Relaxed structures: MgY2C2

In MgY2C2, one Mg atom in 7 was replaced by Ag, In or Au. All runs used one cell of 35 atoms, in which the atoms and the lattice relaxed.

Ag substituting for Mg in MgY2C2 (P-6m2), 1 in 7, relaxed in PBEsol (VASP):
{"group": "P-6", "cell": {"a": 9.849, "c": 7.43}, "sites": [["Ag", "1b", 0, 0, 0.5], ["C", "1a", 0, 0, 0], ["C", "1d", "1/3", "2/3", 0.5], ["C", "3j", 0.1429, 0.7148, 0], ["C", "3j", 0.4277, 0.1433, 0], ["C", "3k", 0.0463, 0.2392, 0.5], ["C", "3k", 0.4735, 0.3795, 0.5], ["Mg", "3k", 0.1437, 0.7144, 0.5], ["Mg", "3k", 0.4319, 0.1444, 0.5], ["Y", "2h", "1/3", "2/3", 0.1823], ["Y", "6l", 0.0458, 0.2338, 0.1831], ["Y", "6l", 0.4766, 0.3824, 0.1822]]}

In substituting for Mg in MgY2C2 (P-6m2), 1 in 7, relaxed in PBEsol (VASP):
{"group": "P-6", "cell": {"a": 9.886, "c": 7.423}, "sites": [["C", "1d", "1/3", "2/3", 0.5], ["C", "1e", "2/3", "1/3", 0], ["C", "3j", 0.0951, 0.6192, 0], ["C", "3j", 0.2383, 0.0479, 0], ["C", "3k", 0.0474, 0.8087, 0.5], ["C", "3k", 0.4718, 0.0903, 0.5], ["In", "1f", "2/3", "1/3", 0.5], ["Mg", "3k", 0.0971, 0.6208, 0.5], ["Mg", "3k", 0.2354, 0.0469, 0.5], ["Y", "2h", "1/3", "2/3", 0.1821], ["Y", "6l", 0.0482, 0.8101, 0.182], ["Y", "6l", 0.4772, 0.0965, 0.1824]]}

Au substituting for Mg in MgY2C2 (P-6m2), 1 in 7, relaxed in PBEsol (VASP):
{"group": "P-6", "cell": {"a": 9.815, "c": 7.467}, "sites": [["Au", "1b", 0, 0, 0.5], ["C", "1a", 0, 0, 0], ["C", "1d", "1/3", "2/3", 0.5], ["C", "3j", 0.1431, 0.4278, 0], ["C", "3j", 0.4273, 0.2842, 0], ["C", "3k", 0.0441, 0.8112, 0.5], ["C", "3k", 0.4728, 0.0926, 0.5], ["Mg", "3k", 0.1446, 0.4288, 0.5], ["Mg", "3k", 0.4322, 0.2872, 0.5], ["Y", "2h", "1/3", "2/3", 0.1823], ["Y", "6l", 0.0453, 0.8122, 0.1823], ["Y", "6l", 0.4766, 0.094, 0.1823]]}
